Relaxed structures: P63/mmc TaS2(0001) on Pm-3m HoMg(100)

15 cells of TaS2(0001) on 10 of HoMg(100), with [25-70] along [013]; the film is strained by +1.3% and −2.5% in the plane and +0.4% along its normal. The learned potential PET-MAD placed the film on the substrate, for up to three pairs of terminations. DFT then relaxed up to 6 Å on each side of the interface, with the rest of the substrate held and the rest of the film rigid, and the same atoms of each slab alone.

The interface (40 Ho, 40 Mg, 60 S and 30 Ta atoms), relaxed in r2SCAN+rVV10:
170
Lattice="3.7637 11.291 0 -11.291 3.7637 0 0 0 38.4" pbc="T T F"
Mg -5.646 1.882 6.826
Mg -1.882 1.882 6.826
Mg -9.409 5.645 6.826
Mg -5.646 5.645 6.826
Mg -1.882 5.645 6.826
Mg 1.882 5.645 6.826
Mg -5.646 9.409 6.826
Mg -1.882 9.409 6.826
Mg 1.882 9.409 6.826
Mg -5.646 13.172 6.826
Ho -0.002 0 8.8
Ho -7.529 3.763 8.8
Ho -3.766 3.763 8.8
Ho -0.002 3.763 8.8
Ho -7.529 7.527 8.8
Ho -3.766 7.527 8.8
Ho -0.002 7.527 8.8
Ho -7.529 11.291 8.8
Ho -3.766 11.291 8.8
Ho -0.002 11.291 8.8
Mg -5.644 1.881 10.728
Mg -1.881 1.881 10.728
Mg -9.408 5.645 10.728
Mg -5.644 5.645 10.728
Mg -1.881 5.645 10.728
Mg -9.408 9.409 10.728
Mg -5.644 9.409 10.728
Mg -1.88 9.409 10.728
Mg 1.883 9.409 10.728
Mg -5.644 13.172 10.728
Ho 0 0 12.62
Ho -7.527 3.764 12.62
Ho -3.764 3.764 12.62
Ho 0 3.764 12.62
Ho -7.527 7.527 12.62
Ho -3.764 7.527 12.62
Ho 0 7.527 12.62
Ho -7.527 11.291 12.62
Ho -3.764 11.291 12.62
Ho 0 11.291 12.62
Mg -5.645 1.882 14.502
Mg -1.882 1.882 14.502
Mg -9.409 5.646 14.502
Mg -5.646 5.646 14.502
Mg -1.882 5.646 14.502
Mg 1.882 5.646 14.502
Mg -5.645 9.409 14.502
Mg -1.882 9.409 14.502
Mg 1.882 9.409 14.502
Mg -5.646 13.173 14.502
Ho -3.787 3.711 16.302
Ho 0.073 3.749 16.268
Ho -0.041 11.244 16.326
Ho -3.814 11.262 16.317
Ho -11.23 3.803 16.374
Ho -7.589 3.82 16.433
Ho -7.514 7.563 16.395
Ho -3.729 7.587 16.368
Ho 0.032 7.536 16.462
Ho -7.592 11.215 16.455
Mg -1.935 1.887 18.009
Mg -1.82 5.503 18.016
Mg -5.537 5.614 18.022
Mg -5.719 13.107 18.236
Mg -2.047 13.076 18.16
Mg -5.553 9.409 18.34
Mg 1.937 9.543 18.255
Mg -9.467 5.924 18.364
Mg -1.882 9.505 18.355
Mg -9.438 9.234 18.484
Ho -0.009 0.152 20.199
Ho -4.523 3.732 20.209
Ho -7.912 3.767 20.201
Ho -1.035 3.616 20.334
Ho -3.121 6.959 20.291
Ho 0.232 11.67 20.252
Ho -6.564 7.071 20.401
Ho 0.267 7.916 20.419
Ho -3.839 11.445 20.42
Ho -7.512 11.51 20.436
S -1.535 1.49 22.09
S -6.294 4.823 22.133
S -9.555 4.994 22.148
S -4.795 1.759 22.184
S -2.973 4.59 22.153
S 1.967 6.983 22.28
S -1.354 7.275 22.348
S -4.634 7.569 22.326
S 0.462 9.957 22.273
S -5.949 10.492 22.261
S -4.275 13.292 22.253
S -7.554 13.493 22.253
S 0.319 4.305 22.357
S -7.904 7.83 22.395
S -2.716 10.196 22.352
Ta 0.05 0.395 23.789
Ta -1.45 3.413 23.814
Ta -4.7 3.687 23.778
Ta -7.968 3.924 23.801
Ta 0.559 11.958 23.798
Ta -2.7 12.203 23.843
Ta 0.264 6.206 23.916
Ta -3.015 6.428 23.898
Ta -6.273 6.671 23.896
Ta -9.51 6.866 23.911
Ta 2.05 8.933 23.875
Ta -1.194 9.182 23.947
Ta -4.466 9.462 23.939
Ta -7.717 9.742 23.911
Ta -5.973 12.444 23.859
S -1.523 1.495 25.335
S -4.758 1.781 25.346
S 0.203 4.242 25.429
S -3.033 4.478 25.371
S -6.28 4.722 25.367
S -9.562 4.941 25.384
S 0.509 10.08 25.426
S -4.269 13.315 25.382
S -7.54 13.567 25.391
S 1.978 7.034 25.451
S -1.316 7.257 25.477
S -4.579 7.515 25.454
S -7.836 7.786 25.455
S -2.769 10.322 25.464
S -6.037 10.569 25.458
S 0.152 2.388 28.402
S -3.11 2.639 28.402
S -6.371 2.89 28.402
S -1.353 5.399 28.402
S -4.615 5.65 28.402
S -7.877 5.901 28.402
S 0.403 8.159 28.402
S -2.859 8.41 28.402
S -6.12 8.661 28.402
S -9.382 8.912 28.402
S 2.16 10.919 28.402
S -1.102 11.17 28.402
S -4.364 11.421 28.402
S -7.626 11.672 28.402
S -5.87 14.432 28.402
Ta 0.08 0.468 29.955
Ta -1.425 3.479 29.955
Ta -4.687 3.73 29.955
Ta -7.949 3.981 29.955
Ta 0.331 6.239 29.955
Ta -2.931 6.49 29.955
Ta -6.192 6.741 29.955
Ta -9.454 6.992 29.955
Ta 2.088 8.999 29.955
Ta -1.174 9.25 29.955
Ta -4.436 9.501 29.955
Ta -7.698 9.752 29.955
Ta 0.582 12.01 29.955
Ta -2.68 12.261 29.955
Ta -5.942 12.512 29.955
S 0.149 2.384 31.519
S -3.112 2.635 31.519
S -6.374 2.886 31.519
S -1.356 5.395 31.519
S -4.618 5.646 31.519
S -7.88 5.897 31.519
S 0.4 8.155 31.519
S -2.861 8.406 31.519
S -6.123 8.657 31.519
S -9.385 8.908 31.519
S 2.157 10.915 31.519
S -1.105 11.166 31.519
S -4.367 11.417 31.519
S -7.629 11.668 31.519
S -5.872 14.428 31.519

The strained slab of P63/mmc TaS2(0001) alone (60 S and 30 Ta atoms), relaxed in r2SCAN+rVV10:
90
Lattice="3.7637 11.291 0 -11.291 3.7637 0 0 0 22.4" pbc="T T F"
S -1.491 1.548 6.595
S -4.753 1.799 6.595
S 0.265 4.308 6.595
S -2.997 4.559 6.595
S -6.259 4.81 6.595
S -9.521 5.061 6.595
S 2.021 7.068 6.595
S -1.24 7.319 6.595
S -4.502 7.57 6.595
S -7.764 7.821 6.595
S 0.516 10.079 6.595
S -2.746 10.33 6.595
S -6.008 10.581 6.595
S -4.251 13.341 6.595
S -7.513 13.592 6.595
Ta 0.083 0.454 8.157
Ta -1.423 3.465 8.157
Ta -4.684 3.716 8.157
Ta -7.946 3.967 8.157
Ta 0.334 6.225 8.157
Ta -2.928 6.476 8.157
Ta -6.19 6.727 8.157
Ta -9.452 6.977 8.157
Ta 2.09 8.985 8.157
Ta -1.172 9.236 8.157
Ta -4.434 9.487 8.157
Ta -7.696 9.738 8.157
Ta 0.585 11.996 8.157
Ta -2.677 12.247 8.157
Ta -5.939 12.498 8.157
S -1.491 1.548 9.711
S -4.753 1.799 9.711
S 0.265 4.309 9.711
S -2.997 4.559 9.711
S -6.259 4.81 9.711
S -9.52 5.061 9.711
S 2.022 7.068 9.711
S -1.24 7.319 9.711
S -4.502 7.57 9.711
S -7.764 7.821 9.711
S 0.516 10.079 9.711
S -2.746 10.33 9.711
S -6.008 10.581 9.711
S -4.251 13.341 9.711
S -7.513 13.592 9.711
S 0.163 2.377 12.685
S -3.099 2.627 12.685
S -6.361 2.878 12.685
S -1.342 5.388 12.685
S -4.604 5.638 12.685
S -7.866 5.889 12.685
S 0.414 8.148 12.685
S -2.848 8.399 12.685
S -6.11 8.649 12.685
S -9.372 8.9 12.685
S 2.17 10.908 12.685
S -1.092 11.159 12.685
S -4.353 11.409 12.685
S -7.615 11.66 12.685
S -5.859 14.42 12.685
Ta 0.091 0.457 14.237
Ta -1.415 3.468 14.237
Ta -4.676 3.719 14.237
Ta -7.938 3.97 14.237
Ta 0.342 6.228 14.237
Ta -2.92 6.479 14.237
Ta -6.182 6.729 14.237
Ta -9.444 6.98 14.237
Ta 2.098 8.988 14.237
Ta -1.164 9.239 14.237
Ta -4.426 9.489 14.237
Ta -7.687 9.741 14.237
Ta 0.593 11.999 14.237
Ta -2.669 12.25 14.237
Ta -5.931 12.501 14.237
S 0.16 2.373 15.802
S -3.102 2.624 15.802
S -6.364 2.875 15.802
S -1.345 5.384 15.802
S -4.607 5.635 15.802
S -7.869 5.886 15.802
S 0.411 8.144 15.802
S -2.851 8.395 15.802
S -6.113 8.646 15.802
S -9.375 8.896 15.802
S 2.167 10.904 15.802
S -1.095 11.155 15.802
S -4.356 11.406 15.802
S -7.618 11.656 15.802
S -5.862 14.417 15.802

The interface (40 Ho, 40 Mg, 60 S and 30 Ta atoms), relaxed in r2SCAN+rVV10:
170
Lattice="3.7637 11.291 0 -11.291 3.7637 0 0 0 38.4" pbc="T T F"
Ho -0.003 0.002 6.878
Ho -7.53 3.766 6.878
Ho -3.767 3.766 6.878
Ho -0.003 3.766 6.878
Ho -7.53 7.53 6.878
Ho -3.767 7.53 6.878
Ho -0.003 7.53 6.878
Ho -7.53 11.293 6.878
Ho -3.767 11.293 6.878
Ho -0.003 11.293 6.878
Mg -5.646 1.885 8.733
Mg -1.883 1.885 8.733
Mg -9.41 5.649 8.733
Mg -5.646 5.649 8.733
Mg -1.883 5.649 8.733
Mg 1.881 5.649 8.733
Mg -5.646 9.412 8.733
Mg -1.883 9.412 8.733
Mg 1.881 9.412 8.733
Mg -5.646 13.176 8.733
Ho -0.005 0.002 10.65
Ho -7.533 3.766 10.65
Ho -3.769 3.766 10.65
Ho -0.005 3.766 10.65
Ho -7.533 7.529 10.65
Ho -3.769 7.529 10.65
Ho -0.005 7.529 10.65
Ho -7.533 11.293 10.65
Ho -3.769 11.293 10.65
Ho -0.005 11.293 10.65
Mg -5.645 1.882 12.569
Mg -1.882 1.882 12.569
Mg -9.409 5.646 12.569
Mg -5.646 5.646 12.569
Mg -1.882 5.646 12.569
Mg 1.882 5.646 12.569
Mg -5.645 9.409 12.569
Mg -1.882 9.409 12.569
Mg 1.882 9.409 12.569
Mg -5.646 13.173 12.569
Ho 0 0 14.451
Ho -7.527 3.764 14.451
Ho -3.764 3.764 14.451
Ho 0 3.764 14.451
Ho -7.527 7.527 14.451
Ho -3.764 7.527 14.451
Ho 0 7.527 14.451
Ho -7.527 11.291 14.451
Ho -3.764 11.291 14.451
Ho 0 11.291 14.451
Mg -1.876 1.816 16.208
Mg 1.908 9.427 16.23
Mg -1.887 9.475 16.201
Mg -1.884 13.139 16.213
Mg -9.383 5.622 16.268
Mg -1.881 5.636 16.279
Mg -5.659 5.656 16.297
Mg -9.394 9.404 16.317
Mg -5.692 9.46 16.271
Mg -5.653 13.161 16.255
Ho -3.743 3.648 18.063
Ho -0.046 3.634 18.116
Ho -3.752 7.649 18.069
Ho -0.036 7.632 18.064
Ho 0.004 11.272 18.15
Ho -7.483 3.724 18.157
Ho -3.734 11.342 18.163
Ho -7.527 15.001 18.166
Ho -7.531 7.541 18.252
Ho -7.544 11.349 18.255
Mg -1.919 5.656 19.95
Mg -5.389 5.622 20.007
Mg 1.66 5.72 20.061
Mg -2.032 1.921 20.473
Mg -5.522 2.033 20.475
Mg -9.846 5.516 20.492
Mg 1.63 9.217 20.5
Mg -1.864 9.291 20.465
Mg -5.354 9.386 20.473
Mg -5.296 13.345 20.498
S -3.747 2.898 22.205
S -7.047 3.136 22.188
S -0.241 8.345 22.237
S 1.507 11.137 22.166
S -1.761 11.335 22.156
S -5.028 11.547 22.205
S -8.26 11.837 22.235
S -6.545 14.671 22.2
S -0.437 2.659 22.264
S -3.541 8.592 22.274
S 1.252 5.354 22.405
S -1.998 5.621 22.379
S -5.261 5.877 22.397
S -8.457 6.159 22.354
S -6.821 8.844 22.354
Ta -2.171 1.757 23.81
Ta -5.445 1.99 23.781
Ta 3.087 10.039 23.804
Ta -0.171 10.303 23.803
Ta -3.428 10.544 23.83
Ta -4.942 13.532 23.798
Ta -0.44 4.512 23.939
Ta -3.687 4.746 23.911
Ta -6.953 4.986 23.91
Ta -10.192 5.263 23.869
Ta 1.338 7.305 23.892
Ta -1.926 7.556 23.898
Ta -5.203 7.798 23.938
Ta -6.701 10.795 23.874
Ta -8.469 8.031 23.969
S 1.518 11.14 25.335
S -1.733 11.395 25.338
S -0.503 2.557 25.404
S -3.764 2.794 25.367
S -7.014 3.035 25.361
S -2.013 5.637 25.447
S -5.263 5.851 25.447
S -0.234 8.426 25.395
S -3.492 8.663 25.418
S -4.989 11.647 25.363
S -8.255 11.924 25.389
S -6.509 14.615 25.353
S 1.244 5.4 25.463
S -8.527 6.079 25.451
S -6.767 8.907 25.459
S -0.567 0.716 28.366
S -2.072 3.727 28.366
S -5.334 3.978 28.366
S -8.596 4.229 28.366
S -0.316 6.487 28.366
S -3.578 6.738 28.366
S -6.84 6.989 28.366
S -10.101 7.24 28.366
S 1.44 9.247 28.366
S -1.821 9.498 28.366
S -5.083 9.749 28.366
S -8.345 10 28.366
S -0.065 12.258 28.366
S -3.327 12.509 28.366
S -6.589 12.76 28.366
Ta -2.144 1.807 29.918
Ta -5.406 2.058 29.918
Ta -0.388 4.567 29.918
Ta -3.65 4.818 29.918
Ta -6.912 5.069 29.918
Ta -10.174 5.32 29.918
Ta 1.368 7.327 29.918
Ta -1.894 7.578 29.918
Ta -5.155 7.829 29.918
Ta -8.417 8.08 29.918
Ta 3.125 10.087 29.918
Ta -0.137 10.338 29.918
Ta -3.399 10.589 29.918
Ta -6.661 10.84 29.918
Ta -4.904 13.6 29.918
S -0.57 0.712 31.483
S -2.075 3.723 31.483
S -5.337 3.974 31.483
S -8.599 4.225 31.483
S -0.319 6.483 31.483
S -3.581 6.734 31.483
S -6.843 6.985 31.483
S -10.104 7.236 31.483
S 1.437 9.243 31.483
S -1.824 9.494 31.483
S -5.086 9.745 31.483
S -8.348 9.996 31.483
S -0.068 12.254 31.483
S -3.33 12.505 31.483
S -6.592 12.756 31.483
